Relaxed structures from a DFT study of Ru-Al divacancy in Ru2Al3 (I4/mmm)

They can include metastable forms and reference structures, such as a clean host or a free molecule. Learned potentials proposed many of the starting structures, and made any amorphous part.

A periodic cell (Al74Ru49), relaxed in r2SCAN:
123
Lattice="-7.6927 -7.6927 -7.143 -7.6927 7.6927 -7.143 7.6927 -7.6927 -7.143" pbc="T T T"
Ru -6.132 -9.237 -19.941
Ru -9.215 -6.163 -19.904
Ru -6.137 -6.172 -19.93
Al -7.659 -7.7 -18.652
Al -9.217 -3.092 -17.082
Al -6.141 -3.085 -17.06
Al -3.087 -3.081 -17.056
Al -3.074 -12.297 -17.045
Al -6.122 -9.21 -17.003
Al -6.099 -6.21 -17.017
Al -3.099 -6.187 -17.002
Ru -4.573 -10.733 -15.788
Ru -7.674 -7.695 -15.781
Ru -7.675 -4.635 -15.811
Ru -4.614 -4.636 -15.781
Al -3.054 -12.321 -14.266
Al -0.021 -12.288 -14.301
Al -3.051 -9.258 -14.266
Al 0.012 -9.256 -14.266
Al -0.023 -6.158 -14.292
Al -9.235 -6.127 -14.274
Al -3.033 -6.126 -14.255
Al -9.194 -3.116 -14.313
Al -6.182 -3.075 -14.274
Al -3.062 -3.074 -14.277
Al -6.177 0.004 -14.278
Al -6.206 -6.104 -14.246
Ru -10.763 -1.546 -13.007
Ru 1.547 -10.787 -12.761
Ru -7.691 -7.689 -12.785
Ru -4.622 -7.688 -12.797
Ru -1.541 -7.691 -12.767
Ru 1.541 -7.686 -12.778
Ru -10.771 -4.582 -12.756
Ru -4.62 -4.619 -12.785
Ru -1.525 -4.6 -12.761
Ru -7.727 -1.538 -12.756
Ru -4.622 -1.535 -12.776
Ru -1.527 -1.532 -12.764
Ru -10.764 1.515 -12.798
Ru -4.623 1.536 -12.778
Ru -1.521 -10.788 -12.743
Ru -7.722 -4.587 -12.739
Ru 1.557 -4.589 -12.745
Ru -7.72 1.519 -12.745
Al -12.232 -0.078 -11.652
Al 0.031 -12.341 -11.502
Al -3.07 -9.24 -11.501
Al 0.012 -9.231 -11.51
Al -6.179 -6.13 -11.506
Al -3.07 -6.139 -11.513
Al 0.017 -6.138 -11.513
Al -6.158 -3.069 -11.512
Al -3.079 -3.072 -11.516
Al 0.018 -3.056 -11.505
Al -12.212 -2.962 -11.457
Al -9.334 -2.975 -11.466
Al -9.347 -0.097 -11.457
Al -6.167 -0.005 -11.515
Al -3.081 0.001 -11.52
Al -4.626 -7.683 -9.941
Al -1.525 -7.684 -9.939
Al 1.544 -7.688 -9.913
Al 4.609 -7.689 -9.908
Al -7.738 -4.571 -9.923
Al -4.616 -4.608 -9.922
Al -1.529 -4.602 -9.922
Al 1.572 -4.572 -9.926
Al -7.704 -1.543 -9.902
Al -4.62 -1.533 -9.908
Al -1.535 -1.529 -9.913
Al -7.737 1.504 -9.926
Al -4.622 1.532 -9.913
Al -1.532 1.525 -9.917
Al -7.708 4.606 -9.921
Al -4.625 4.601 -9.939
Ru -3.078 -9.231 -8.73
Ru 0.006 -9.234 -8.669
Ru -6.169 -6.14 -8.683
Ru -3.075 -6.15 -8.682
Ru 0.014 -6.139 -8.669
Ru 3.073 -6.144 -8.653
Ru -6.154 -3.075 -8.659
Ru -3.077 -3.072 -8.658
Ru 0.006 -3.063 -8.658
Ru -6.166 0.003 -8.653
Ru -9.246 3.07 -8.658
Ru -6.171 3.062 -8.669
Ru -3.076 3.07 -8.669
Ru 3.075 -9.228 -8.647
Ru -9.272 -3.037 -8.648
Ru -9.269 -0.043 -8.645
Ru -3.082 0.001 -8.647
Al -4.645 -7.664 -7.212
Al -1.496 -7.662 -7.17
Al -4.647 4.573 -7.17
Al -7.688 -7.695 -7.15
Al 4.622 -7.688 -7.139
Al -4.614 -4.621 -7.15
Al -1.532 -4.62 -7.146
Al 1.542 -4.593 -7.149
Al -1.543 -1.554 -7.134
Al 1.509 -1.584 -7.112
Al -4.621 -1.546 -7.139
Al -4.62 1.561 -7.135
Al -7.689 4.608 -7.146
Ru -3.084 -3.09 -5.621
Ru -0.016 -3.091 -5.618
Ru 3.075 -3.075 -5.624
Ru -3.081 0.005 -5.633
Al -4.609 -4.651 -4.366
Al -1.56 -4.634 -4.362
Al 1.522 -4.633 -4.37
Al 4.614 -4.629 -4.367
Al -4.617 -1.536 -4.377
Al -1.545 -1.537 -4.373
Al 1.522 -1.547 -4.37
Al -1.547 1.542 -4.369
Al -4.612 1.55 -4.372
Al -0.009 -0.001 -2.779
Ru -1.544 -1.54 -1.514
Ru 1.533 -1.542 -1.538
Ru -1.541 1.537 -1.516

A periodic cell (Al74Ru49), relaxed in r2SCAN:
123
Lattice="-7.6927 -7.6927 -7.143 -7.6927 7.6927 -7.143 7.6927 -7.6927 -7.143" pbc="T T T"
Ru -9.213 -6.17 -19.891
Ru -6.125 -6.171 -19.925
Al -7.621 -7.722 -18.639
Ru -3.079 -9.034 -17.133
Al -9.225 -3.097 -17.094
Al -6.109 -3.118 -17.069
Al -6.102 -6.201 -17.012
Al -3.079 -3.102 -17.043
Al -5.909 -9.091 -16.924
Al -3.079 -6.495 -16.804
Ru -7.65 -7.701 -15.779
Ru -4.579 -4.691 -15.781
Ru -7.674 -4.63 -15.812
Ru -4.544 -10.782 -15.728
Ru -1.614 -10.782 -15.728
Al -3.078 -9.214 -14.265
Al -9.221 -6.131 -14.279
Al -9.22 -3.11 -14.34
Al -6.16 -3.094 -14.285
Al -3.079 -3.072 -14.257
Al -3.079 -0.006 -14.266
Al 0.038 -9.285 -14.224
Al -6.206 -6.094 -14.244
Al -3.079 -6.035 -14.137
Ru -10.771 -1.54 -13.025
Ru -13.819 -1.535 -12.854
Ru -7.724 -1.535 -12.854
Ru -1.527 -10.78 -12.768
Ru -7.687 -7.693 -12.77
Ru -4.628 -7.671 -12.789
Ru -1.529 -7.671 -12.789
Ru 1.53 -7.693 -12.77
Ru -10.771 -4.599 -12.768
Ru -4.64 -1.53 -12.756
Ru -1.518 -1.53 -12.755
Ru -7.725 1.522 -12.782
Ru 1.569 -10.803 -12.737
Ru -7.732 -4.57 -12.733
Ru -4.646 -4.582 -12.73
Ru -1.511 -4.582 -12.73
Ru 1.575 -4.57 -12.733
Ru -4.637 1.523 -12.748
Al -12.196 -0.032 -11.67
Al -9.347 -0.032 -11.67
Al 0.027 -12.338 -11.497
Al 0.023 -9.26 -11.499
Al -3.079 -9.246 -11.518
Al -6.199 -6.117 -11.494
Al -3.079 -6.114 -11.473
Al 0.041 -6.117 -11.494
Al -6.237 -2.999 -11.471
Al -3.079 -3.046 -11.496
Al 0.079 -2.999 -11.471
Al -12.213 -2.948 -11.517
Al -9.33 -2.948 -11.516
Al -6.229 -0.029 -11.496
Al -3.079 -0.007 -11.509
Al -12.237 2.969 -11.489
Al -9.306 2.969 -11.489
Al -4.639 -7.688 -9.964
Al -1.518 -7.688 -9.964
Al -4.625 4.596 -9.951
Al 1.553 -7.699 -9.925
Al 4.614 -7.698 -9.898
Al -7.754 -4.575 -9.917
Al -4.652 -4.569 -9.943
Al -1.505 -4.568 -9.943
Al 1.597 -4.575 -9.917
Al 4.614 -4.632 -9.92
Al -4.628 -1.515 -9.902
Al -1.529 -1.515 -9.902
Al -7.748 1.491 -9.869
Al -4.637 1.513 -9.918
Al -1.52 1.513 -9.918
Al -7.741 4.575 -9.926
Al -7.941 -1.398 -9.781
Ru -3.079 -9.226 -8.754
Ru -3.079 -6.135 -8.753
Ru 0.015 -9.242 -8.706
Ru -6.174 -6.137 -8.696
Ru 0.016 -6.137 -8.696
Ru -3.079 -3.062 -8.665
Ru -6.213 -3.036 -8.675
Ru 0.056 -3.036 -8.675
Ru -6.176 3.063 -8.669
Ru -3.079 3.061 -8.68
Ru 3.081 -9.245 -8.646
Ru 3.076 -6.163 -8.644
Ru -6.2 -0.008 -8.636
Ru -3.079 0.003 -8.636
Ru -9.271 3.002 -8.638
Al -4.651 -7.679 -7.247
Al -1.506 -7.679 -7.247
Al -4.652 -4.586 -7.184
Al -1.505 -4.586 -7.184
Al -4.63 4.583 -7.197
Al -7.683 -7.69 -7.148
Al 1.526 -7.69 -7.148
Al 4.614 -4.668 -7.098
Al -7.677 -4.627 -7.131
Al 1.519 -4.627 -7.13
Al -4.62 -1.564 -7.131
Al -1.537 -1.563 -7.131
Al 1.497 -1.592 -7.081
Al -7.644 1.599 -7.102
Al -4.629 1.562 -7.136
Al -7.69 4.599 -7.142
Ru -3.079 -6.146 -5.834
Ru -3.079 -3.113 -5.615
Ru -0.033 -3.11 -5.594
Ru 3.063 -3.087 -5.625
Ru -3.079 -0.003 -5.638
Al 1.509 -4.645 -4.354
Al 4.614 -4.633 -4.359
Al 1.512 -1.567 -4.356
Al -4.6 -1.546 -4.37
Al -1.557 -1.546 -4.37
Al -4.61 1.535 -4.375
Al -1.547 1.535 -4.375
Al -0.017 -0.006 -2.782
Ru 1.521 -1.55 -1.563
Ru -1.546 -1.553 -1.503
Ru -1.541 1.53 -1.501

A periodic cell (Al74Ru49), relaxed in r2SCAN:
123
Lattice="-7.6927 -7.6927 -7.143 -7.6927 7.6927 -7.143 7.6927 -7.6927 -7.143" pbc="T T T"
Al -7.691 -7.693 -21.405
Ru -6.129 -9.237 -19.867
Ru -6.143 -6.166 -19.863
Al -6.14 -6.17 -17.076
Al -9.258 -3.052 -17.089
Al -6.155 -3.069 -17.064
Al -3.076 -3.067 -17.059
Al -12.316 -3.043 -17.074
Al -3.063 -6.15 -17.042
Ru -4.607 -10.755 -15.776
Ru -4.606 -7.702 -15.779
Ru -10.776 -4.605 -15.817
Ru -7.699 -4.611 -15.828
Ru -4.617 -4.611 -15.795
Al -3.039 -9.27 -14.383
Al -3.053 -12.317 -14.294
Al -0.028 -12.281 -14.292
Al -9.237 -6.12 -14.292
Al -6.166 -6.144 -14.332
Al -3.045 -6.112 -14.321
Al -9.192 -3.117 -14.291
Al -6.189 -3.072 -14.292
Al -3.056 -3.072 -14.297
Al 0.004 -3.085 -14.27
Al -12.342 0.033 -14.232
Ru -10.764 -1.545 -12.947
Ru -4.621 -10.76 -12.792
Ru -1.556 -10.754 -12.76
Ru 1.537 -10.77 -12.77
Ru -7.688 -7.687 -12.802
Ru -1.549 -7.688 -12.791
Ru 1.54 -7.687 -12.782
Ru -10.767 -4.595 -12.756
Ru -7.688 -4.621 -12.753
Ru -4.622 -4.621 -12.802
Ru -1.555 -4.631 -12.77
Ru -7.714 -1.542 -12.756
Ru -4.621 -1.538 -12.781
Ru -1.54 -1.542 -12.767
Ru -4.622 1.536 -12.782
Ru -1.539 1.539 -12.77
Ru 1.549 -4.605 -12.745
Ru -10.764 1.513 -12.725
Ru -7.704 1.527 -12.745
Al -6.097 -9.163 -11.581
Al -3.136 -9.173 -11.569
Al -6.107 -6.202 -11.575
Al -3.146 -6.212 -11.581
Al -0.006 -12.303 -11.508
Al -0.005 -9.219 -11.516
Al 0.002 -6.152 -11.513
Al -6.152 -3.078 -11.511
Al -3.09 -3.084 -11.518
Al -0.014 -3.089 -11.501
Al -9.306 -3.003 -11.453
Al -6.157 -0.006 -11.515
Al -3.084 0.001 -11.523
Al -0.003 -0.007 -11.5
Al -12.209 -2.993 -11.446
Al -12.212 -0.097 -11.431
Al -9.316 -0.1 -11.446
Al -7.658 -7.692 -9.915
Al -1.573 -7.686 -9.931
Al 1.539 -7.692 -9.915
Al 4.615 -7.694 -9.911
Al -4.617 -4.651 -9.915
Al -7.692 -4.617 -9.938
Al -1.574 -4.646 -9.932
Al 1.565 -4.593 -9.928
Al 4.614 -4.614 -9.894
Al 1.534 -1.553 -9.899
Al -7.695 -1.537 -9.894
Al -4.615 -1.539 -9.911
Al -1.55 -1.54 -9.916
Al -7.716 1.511 -9.927
Al -4.617 1.538 -9.915
Al -1.547 1.538 -9.921
Al -7.663 4.651 -9.931
Al -4.624 -7.685 -9.775
Ru -3.077 -9.232 -8.651
Ru -0.011 -9.226 -8.674
Ru -0.005 -6.151 -8.677
Ru 3.074 -6.161 -8.654
Ru -9.233 -3.076 -8.677
Ru -6.144 -3.089 -8.669
Ru -3.085 -3.09 -8.663
Ru -0.025 -3.095 -8.677
Ru -6.148 0.002 -8.653
Ru -0.006 0.001 -8.652
Ru -9.214 3.102 -8.677
Ru -6.159 3.081 -8.676
Ru 3.075 -9.229 -8.649
Ru -3.078 -6.152 -8.604
Ru -6.166 -6.143 -8.609
Ru -9.248 -0.009 -8.633
Ru -3.08 0.001 -8.649
Al 1.525 -4.609 -7.164
Al -7.685 -1.563 -7.151
Al -1.544 -1.56 -7.155
Al 1.496 -1.572 -7.179
Al -7.7 1.552 -7.164
Al -1.498 -7.662 -7.138
Al 1.512 -7.693 -7.143
Al 4.626 -7.691 -7.148
Al -4.616 -4.619 -7.119
Al -1.531 -4.621 -7.127
Al -4.618 -1.55 -7.148
Al -4.617 1.565 -7.143
Al -4.647 4.574 -7.138
Ru -3.074 -3.076 -5.625
Ru 0.014 -3.061 -5.628
Ru -3.078 0.004 -5.638
Al -4.609 -4.613 -4.358
Al -1.527 -4.603 -4.359
Al 1.536 -4.618 -4.37
Al 4.603 -4.612 -4.373
Al -4.617 -1.533 -4.38
Al -1.532 -1.526 -4.375
Al -4.61 1.54 -4.372
Al -1.539 1.535 -4.368
Ru -1.527 -1.531 -1.52
Ru 1.536 -1.538 -1.46
Ru -1.527 1.528 -1.526

A periodic cell (Al74Ru49), relaxed in r2SCAN:
123
Lattice="-7.6927 -7.6927 -7.143 -7.6927 7.6927 -7.143 7.6927 -7.6927 -7.143" pbc="T T T"
Ru -6.151 -6.157 -19.941
Al -7.664 -7.693 -18.684
Al -6.046 -9.136 -17.082
Al -6.033 -6.276 -17.114
Al -3.172 -6.262 -17.082
Al -12.299 -3.072 -17.061
Al -9.231 -3.077 -17.061
Al -6.142 -3.076 -17.07
Al -3.085 -3.089 -17.066
Al -3.078 -12.293 -17.021
Ru -4.591 -10.713 -15.815
Ru -7.666 -7.69 -15.819
Ru -10.768 -4.616 -15.786
Ru -7.66 -4.648 -15.849
Ru -4.618 -4.643 -15.819
Ru -10.773 -1.535 -15.667
Ru -4.565 -7.743 -15.605
Al -0.001 -12.308 -14.284
Al -3.026 -9.283 -14.295
Al 0.003 -9.228 -14.276
Al -6.157 -6.152 -14.291
Al -0.03 -6.171 -14.301
Al -9.212 -6.146 -14.297
Al -3.048 -6.109 -14.265
Al -9.147 -3.161 -14.344
Al -6.163 -3.096 -14.297
Al -3.077 -3.095 -14.299
Al -10.904 -1.405 -12.948
Ru 1.541 -10.767 -12.768
Ru -1.533 -7.688 -12.761
Ru 1.544 -7.681 -12.773
Ru -7.713 -4.596 -12.762
Ru -4.621 -4.601 -12.769
Ru -1.516 -4.594 -12.766
Ru 1.554 -4.601 -12.76
Ru -10.771 -4.51 -12.75
Ru -13.683 -1.493 -12.751
Ru -7.798 -1.538 -12.75
Ru -4.63 -1.538 -12.786
Ru -1.52 -1.535 -12.783
Ru -10.815 1.374 -12.751
Ru -7.708 1.523 -12.76
Ru -4.627 1.533 -12.773
Ru -1.542 1.536 -12.768
Ru -1.527 -10.782 -12.75
Ru -4.625 -7.683 -12.745
Al 0.033 -12.341 -11.496
Al -3.078 -9.23 -11.547
Al 0.006 -9.228 -11.512
Al -6.163 -6.145 -11.505
Al -3.072 -6.143 -11.507
Al 0.008 -6.147 -11.51
Al -6.171 -3.059 -11.518
Al -3.072 -3.065 -11.525
Al 0.054 -3.029 -11.51
Al -6.171 -0.012 -11.514
Al -3.079 -0.005 -11.525
Al -9.248 -3.06 -11.407
Al 3.066 -3.081 -11.399
Al -9.227 0.011 -11.399
Al -4.609 -7.699 -9.945
Al -1.544 -7.702 -9.918
Al 1.546 -7.695 -9.918
Al 4.616 -7.695 -9.913
Al -7.71 -4.598 -9.913
Al -4.61 -4.595 -9.934
Al -1.525 -4.59 -9.928
Al 1.546 -4.603 -9.899
Al -7.708 -1.537 -9.878
Al -4.614 -1.539 -9.913
Al -1.526 -1.53 -9.923
Al -7.705 1.53 -9.899
Al -4.613 1.531 -9.918
Al -1.54 1.526 -9.927
Al -7.718 4.603 -9.928
Ru 3.078 -9.237 -8.654
Ru 3.079 -6.153 -8.657
Ru -6.179 -6.13 -8.713
Ru -3.077 -6.147 -8.671
Ru 0.014 -6.136 -8.677
Ru -9.24 -3.068 -8.655
Ru -6.153 -3.073 -8.66
Ru -3.069 -3.072 -8.653
Ru 0.014 -3.056 -8.679
Ru -9.289 -0.024 -8.671
Ru -6.155 -0.002 -8.657
Ru -3.071 -0.001 -8.654
Ru -9.252 3.063 -8.679
Ru -6.173 3.063 -8.676
Ru 0 -9.233 -8.643
Al -7.693 -7.684 -7.159
Al -4.747 -7.562 -7.245
Al -1.447 -7.589 -7.202
Al -4.625 -4.615 -7.159
Al 1.555 -4.585 -7.158
Al -1.52 -1.538 -7.156
Al -4.719 4.524 -7.202
Al 1.529 -7.686 -7.144
Al 4.616 -7.686 -7.147
Al -1.553 -4.646 -7.135
Al 4.612 -4.618 -7.133
Al 1.493 -1.567 -7.122
Al -4.622 -1.54 -7.147
Al -4.623 1.548 -7.144
Al -7.662 4.63 -7.135
Ru -3.08 -3.096 -5.64
Ru -0.022 -3.1 -5.623
Ru 3.072 -3.083 -5.618
Ru -3.078 0.015 -5.643
Ru -0.014 0.006 -5.626
Al -1.586 -4.67 -4.367
Al -4.615 -4.644 -4.398
Al 1.531 -4.623 -4.367
Al 4.613 -4.622 -4.369
Al -4.611 -1.537 -4.382
Al -1.551 -1.544 -4.382
Al 1.527 -1.544 -4.364
Al -4.604 1.555 -4.371
Al -1.557 1.556 -4.375
Al -0.021 -0.006 -2.791
Ru -1.544 -1.547 -1.51
Ru 1.532 -1.539 -1.528
Ru -1.543 1.537 -1.517

A periodic cell (Al74Ru49), relaxed in r2SCAN:
123
Lattice="-7.6927 -7.6927 -7.143 -7.6927 7.6927 -7.143 7.6927 -7.6927 -7.143" pbc="T T T"
Ru -6.176 -6.132 -19.938
Al -7.652 -7.686 -18.659
Al -5.972 -9.092 -17.053
Al -3.216 -6.337 -17.053
Al -6.099 -6.209 -17.097
Al -6.148 -3.08 -17.068
Al -3.09 -3.091 -17.059
Al -12.294 -3.06 -17.049
Al -9.249 -3.06 -17.046
Ru -4.571 -10.762 -15.811
Ru -7.644 -7.69 -15.809
Ru -4.618 -4.665 -15.809
Ru -10.77 -4.61 -15.791
Ru -7.681 -4.628 -15.827
Ru -10.789 -1.519 -15.648
Al -3.063 -12.308 -14.284
Al -0.01 -12.298 -14.287
Al -3.096 -9.213 -14.337
Al 0 -9.246 -14.284
Al -9.204 -6.148 -14.295
Al -6.208 -6.1 -14.268
Al -3.033 -6.122 -14.271
Al -0.004 -6.141 -14.286
Al -9.178 -3.13 -14.313
Al -6.161 -3.104 -14.295
Al -3.056 -3.093 -14.292
Al -10.962 -1.347 -12.859
Ru -1.541 -10.767 -12.788
Ru 1.539 -10.767 -12.763
Ru -7.687 -7.696 -12.784
Ru -4.633 -7.676 -12.788
Ru -1.547 -7.684 -12.802
Ru 1.536 -7.688 -12.768
Ru -10.758 -4.591 -12.781
Ru -4.612 -4.622 -12.784
Ru -1.51 -4.586 -12.758
Ru 1.549 -4.605 -12.762
Ru -7.717 -1.551 -12.781
Ru -4.604 -1.539 -12.788
Ru -1.497 -1.531 -12.771
Ru -7.704 1.528 -12.762
Ru -4.621 1.54 -12.768
Ru -1.542 1.538 -12.763
Ru -7.736 -4.572 -12.741
Ru -13.644 -1.47 -12.708
Ru -10.839 1.336 -12.708
Al -3.077 -9.232 -11.578
Al -3.078 -12.295 -11.518
Al 0 -12.308 -11.506
Al -0.013 -9.23 -11.518
Al -0.008 -6.159 -11.508
Al -6.187 -6.121 -11.5
Al -3.055 -6.141 -11.515
Al -6.141 -3.076 -11.523
Al -3.068 -3.066 -11.522
Al 0.078 -3.013 -11.494
Al -6.15 -0.007 -11.519
Al -3.072 -0.004 -11.52
Al -9.295 2.999 -11.494
Al -9.344 -2.964 -11.427
Al -9.146 -0.004 -11.448
Ru -11.091 -1.218 -10.319
Al -4.616 -7.692 -9.925
Al -1.556 -7.707 -9.906
Al 1.538 -7.699 -9.92
Al 4.616 -7.701 -9.906
Al 4.633 -4.65 -9.906
Al -7.758 -4.551 -9.932
Al -4.6 -4.603 -9.928
Al -1.518 -4.585 -9.922
Al 1.538 -4.628 -9.899
Al -7.658 -1.556 -9.906
Al -4.607 -1.539 -9.906
Al -1.525 -1.526 -9.916
Al -7.681 1.539 -9.899
Al -4.61 1.539 -9.92
Al -1.536 1.532 -9.925
Al -7.724 4.595 -9.922
Ru -9.228 -6.151 -8.658
Ru -6.192 -6.116 -8.728
Ru -3.08 -6.148 -8.653
Ru 0.005 -6.141 -8.674
Ru -6.157 -3.081 -8.658
Ru -3.067 -3.075 -8.65
Ru -9.322 -2.987 -8.711
Ru 0.046 -3.04 -8.688
Ru -9.239 -0.045 -8.667
Ru -9.269 3.031 -8.688
Ru -6.168 3.071 -8.674
Ru -0.005 -9.232 -8.648
Ru 3.074 -9.237 -8.649
Ru 3.076 -6.162 -8.648
Ru -6.146 0.001 -8.648
Ru -3.072 0.003 -8.649
Al -1.443 -7.608 -7.182
Al -4.775 -7.534 -7.236
Al -4.701 4.519 -7.182
Al -7.684 -7.685 -7.144
Al 1.533 -7.683 -7.145
Al 4.627 -7.685 -7.14
Al -4.624 -4.624 -7.144
Al -1.545 -4.641 -7.135
Al 1.525 -4.612 -7.143
Al -4.623 -1.55 -7.14
Al -1.524 -1.56 -7.149
Al 1.506 -1.583 -7.128
Al -4.626 1.544 -7.145
Al -7.668 4.622 -7.135
Ru 3.068 -3.069 -5.659
Ru -3.085 -3.119 -5.628
Ru -0.03 -3.106 -5.615
Ru -3.077 -0.012 -5.645
Al -4.622 -4.657 -4.373
Al 1.543 -4.608 -4.366
Al 1.525 -1.561 -4.372
Al -4.612 -1.544 -4.377
Al -1.55 -1.548 -4.379
Al -4.609 1.534 -4.376
Al -1.54 1.525 -4.38
Al -4.612 4.531 -4.305
Al -0.013 -0.016 -2.785
Ru -1.541 -1.549 -1.507
Ru 1.532 -1.536 -1.511

A periodic cell (Al74Ru49), relaxed in r2SCAN:
123
Lattice="-7.6927 -7.6927 -7.143 -7.6927 7.6927 -7.143 7.6927 -7.6927 -7.143" pbc="T T T"
Ru -9.205 -6.173 -19.884
Ru -6.116 -6.193 -19.922
Al -7.627 -7.723 -18.642
Al -3.069 -12.284 -17.058
Ru -3.291 -9.018 -17.085
Al -9.202 -3.107 -17.06
Al -6.086 -6.223 -17.011
Al -6.129 -3.1 -17.05
Al -3.086 -3.096 -17.04
Al -5.95 -9.114 -16.947
Al -3.195 -6.359 -16.947
Ru -7.646 -7.708 -15.771
Ru -4.601 -4.663 -15.771
Ru -10.758 -4.62 -15.789
Ru -7.666 -4.643 -15.799
Ru -4.566 -10.794 -15.709
Al 0.007 -12.316 -14.278
Al -9.204 -6.149 -14.273
Al 0.031 -6.129 -14.252
Al -9.204 -3.105 -14.298
Al -6.16 -3.105 -14.273
Al -3.049 -3.093 -14.27
Al -3.057 0.002 -14.272
Al -3.042 -12.339 -14.247
Al -3.051 -9.258 -14.226
Al 0.03 -9.267 -14.247
Al -6.202 -6.107 -14.23
Al -3.027 -6.118 -14.211
Ru -4.621 -7.688 -12.751
Ru -1.529 -7.694 -12.751
Ru 1.552 -7.699 -12.755
Ru -10.761 -4.601 -12.778
Ru -4.611 -4.621 -12.757
Ru -7.708 -1.548 -12.778
Ru -4.603 -1.543 -12.774
Ru -1.513 -1.54 -12.755
Ru -4.61 1.525 -12.755
Ru -1.514 -10.795 -12.729
Ru 1.557 -10.796 -12.741
Ru -7.741 -4.568 -12.722
Ru -1.508 -4.595 -12.734
Ru 1.573 -4.585 -12.746
Ru -7.724 1.503 -12.746
Al -12.175 -0.134 -11.741
Al -12.222 -2.96 -11.581
Al -9.349 -0.087 -11.581
Al 0.046 -12.355 -11.488
Al -3.059 -9.25 -11.493
Al 0.018 -9.243 -11.491
Al -6.195 -6.114 -11.488
Al -3.049 -6.14 -11.483
Al 0.033 -6.142 -11.493
Al -6.149 -3.066 -11.501
Al -3.066 -3.066 -11.501
Al 0.073 -3.022 -11.48
Al -9.425 -2.884 -11.511
Al -6.155 -0.019 -11.51
Al -3.066 -0.014 -11.505
Al -9.287 3.003 -11.48
Al -4.632 -7.677 -9.947
Al -1.508 -7.689 -9.93
Al 1.556 -7.699 -9.906
Al 4.615 -7.702 -9.893
Al -4.608 -4.606 -9.923
Al -1.502 -4.588 -9.922
Al 1.594 -4.589 -9.92
Al -7.763 -4.546 -9.932
Al -7.717 -1.547 -9.915
Al -4.607 -1.539 -9.893
Al -1.52 -1.53 -9.897
Al -7.72 1.483 -9.92
Al -4.609 1.521 -9.906
Al -1.516 1.513 -9.907
Al -7.721 4.578 -9.922
Al -4.619 4.585 -9.93
Ru -3.075 -9.233 -8.668
Ru -3.064 -6.161 -8.689
Ru -9.234 -6.15 -8.659
Ru -6.177 -6.132 -8.699
Ru 0.026 -6.14 -8.675
Ru -6.159 -3.075 -8.659
Ru 0.068 -3.048 -8.67
Ru -9.261 3.009 -8.67
Ru -6.168 3.051 -8.675
Ru 0.004 -9.243 -8.646
Ru 3.081 -9.24 -8.632
Ru 3.087 -6.151 -8.642
Ru -3.06 -3.08 -8.645
Ru -9.265 -3.044 -8.606
Ru -9.207 -0.05 -8.566
Ru -6.158 -0.011 -8.642
Ru -3.069 -0.004 -8.632
Al -7.7 -7.668 -7.162
Al -1.48 -7.673 -7.189
Al -4.664 -7.644 -7.247
Al -4.64 -4.609 -7.162
Al -1.49 -4.603 -7.161
Al -7.706 4.567 -7.161
Al -4.636 4.556 -7.189
Al 1.533 -7.68 -7.136
Al 1.513 -4.647 -7.109
Al -4.618 -1.559 -7.129
Al -1.523 -1.567 -7.127
Al 1.502 -1.59 -7.068
Al -4.629 1.543 -7.136
Ru -3.066 -6.161 -5.756
Ru -6.147 6.143 -5.756
Ru -3.076 -3.103 -5.612
Ru -0.021 -3.108 -5.591
Ru 3.078 -3.087 -5.608
Ru -3.073 -0.013 -5.631
Ru 0.005 -0.005 -5.614
Al -4.586 -4.682 -4.356
Al 1.526 -4.649 -4.35
Al -4.602 -1.551 -4.362
Al -1.55 -1.55 -4.358
Al -4.597 1.538 -4.367
Al -1.55 1.533 -4.358
Al 4.627 -4.634 -4.348
Al 1.524 -1.567 -4.34
Al -0.01 -0.008 -2.78
Ru -1.536 -1.556 -1.502
Ru 1.545 -1.552 -1.546
